Relaxed crystal structures

Li3CrF6 (P-4n2), relaxed in r2SCAN+U:
{"group": "P-4n2", "cell": {"a": 4.744, "c": 8.71}, "sites": [["Li", "2a", 0, 0, 0], ["Li", "4h", 0, 0.5, 0.5993], ["Cr", "2c", 0, 0.5, 0.25], ["F", "4f", 0.2862, 0.2138, 0.25], ["F", "8i", 0.1844, 0.7032, 0.0873]]}

LiSrCrF6 (P-31c), relaxed in r2SCAN+U:
{"group": "P-31c", "cell": {"a": 5.153, "c": 10.451}, "sites": [["Sr", "2b", 0, 0, 0], ["Li", "2c", "1/3", "2/3", 0.25], ["Cr", "2d", "2/3", "1/3", 0.25], ["F", "12i", 0.3742, 0.0157, 0.1462]]}
